Relaxed point defects in NaHf2Au3O6 (C2/m)

Each is one defect in a periodic cell, named by the atoms that it adds and removes. Nearby atoms may have rearranged, and its site needn't be the most stable one. Unless it was free, the lattice is the bulk crystal's, which may come from another functional.

Na in place of one Hf atom (Au15Hf9Na6O30, charge -3), relaxed in r2SCAN:
60
Lattice="7.6522 0 -6.1828 0 9.9073 0 6.672 4.9537 6.185" pbc="T T T"
O 6.581 8.175 -5.152
O 6.426 1.666 -5.044
O 6.855 5.192 -5.047
Au 6.659 1.719 -3.068
Au 9.625 3.138 -3.072
Au 3.821 3.169 -3.088
Au 6.658 5.027 -3.073
Au 3.835 6.689 -3.091
Au 9.522 6.731 -3.077
Au 6.672 8.192 -3.113
Au 3.826 9.875 -3.091
Au 9.588 9.895 -3.086
O 3.999 3.106 -1.055
O 12.11 4.941 -1.074
O 3.923 6.764 -1.051
O 12.296 8.03 -1.116
O 6.778 8.061 -1.066
O 9.299 9.899 -1.062
O 12.515 11.797 -1.059
O 9.658 3.084 -1.025
O 6.448 4.929 -1.038
O 9.575 6.753 -1.032
O 3.683 9.866 -1.047
O 6.836 11.766 -1.031
Na 0.004 0.085 0.001
Hf 2.826 1.682 -0.013
Hf 5.739 3.276 0.039
Na 2.795 4.923 0.023
Na 8.587 4.939 -0.01
Hf 5.718 6.592 -0.025
Hf 11.502 6.637 0.012
Hf 8.591 8.231 -0.02
Hf 2.865 8.277 -0.026
Na 5.741 9.894 0.01
Na 11.533 9.877 -0.009
Hf 8.61 11.545 0.011
Hf 11.468 13.231 0.041
O 7.487 6.809 1.033
O 4.679 8.035 1.028
O 7.882 9.887 1.042
O 4.751 11.703 1.038
O 2.033 3.073 1.12
O 7.557 3.104 1.069
O 5.032 4.949 1.065
O 10.646 4.916 1.051
O 1.807 6.845 1.065
O 10.337 8.063 1.062
O 2.216 9.895 1.077
O 10.398 11.722 1.055
Au 4.739 4.948 3.09
Au 7.675 6.664 3.068
Au 4.696 8.092 3.075
Au 7.673 9.978 3.078
Au 4.815 11.684 3.083
Au 7.651 13.143 3.116
O 7.903 6.608 5.044
O 7.475 10.133 5.052
O 7.76 13.123 5.153
Na 6.677 8.261 6.179
Hf 6.675 11.52 6.177

Hf in place of one O atom (Au15Hf11Na5O29, charge -5, atomic moments summing to 0.8 μB), loosely relaxed in r2SCAN:
60
Lattice="7.6522 0 -6.1828 0 9.9073 0 6.672 4.9537 6.185" pbc="T T T"
O 7.03 1.741 -5.672
O 6.857 4.845 -5.539
O 6.497 7.9 -5.05
Hf 8.573 1.477 -4.335
Au 7.153 9.375 -3.263
Au 10.183 3.446 -3.16
Au 9.736 8.734 -3.16
Au 5.831 1.761 -3.116
Au 7.486 3.833 -3.098
Au 9.172 5.932 -2.965
Au 3.836 6.725 -2.957
O 3.932 3.52 -1.11
O 12.326 8.045 -1.09
O 6.809 8.053 -1.096
O 3.684 9.731 -1.112
O 12.561 11.869 -1.125
O 6.404 4.985 -1.027
O 12.069 4.993 -0.997
O 3.884 6.863 -0.936
O 9.274 9.972 -0.866
O 9.795 6.804 -0.773
O 6.849 11.805 -0.833
O 9.626 3.07 -0.745
Hf 3.03 1.714 -0.622
Hf 5.815 6.634 -0.067
Hf 8.56 8.244 -0.065
Na 5.748 9.914 -0.063
Na 11.406 9.958 -0.097
Hf 5.768 3.367 0.025
Na 8.614 4.971 -0.005
Hf 14.249 11.585 0.03
Hf 11.48 13.131 0.008
Hf 8.585 11.546 0.132
Na 2.841 4.96 0.24
Hf 2.782 8.282 0.202
Hf 11.504 6.64 0.272
O 1.659 2.856 0.394
O 1.851 10.229 0.474
O 4.531 1.849 0.631
O 1.751 6.766 0.912
O 7.516 6.827 1.044
O 4.71 8.118 1.048
O 10.737 4.911 1.095
O 10.418 8.236 1.092
O 7.744 9.828 1.09
O 7.496 3.237 1.166
O 5.062 5.018 1.165
O 10.457 11.671 1.216
Au 4.762 8.138 3.072
Au 10.466 8.537 3.072
Au 7.645 9.945 3.056
Au 3.571 10.977 3.094
Au 7.649 13.163 3.144
Au 10.511 14.699 3.08
Au 4.745 5.058 3.161
Au 7.712 6.906 3.423
O 7.599 10.086 5.03
O 7.762 13.024 5.131
Na 6.639 4.972 5.381
Hf 6.609 8.409 5.633
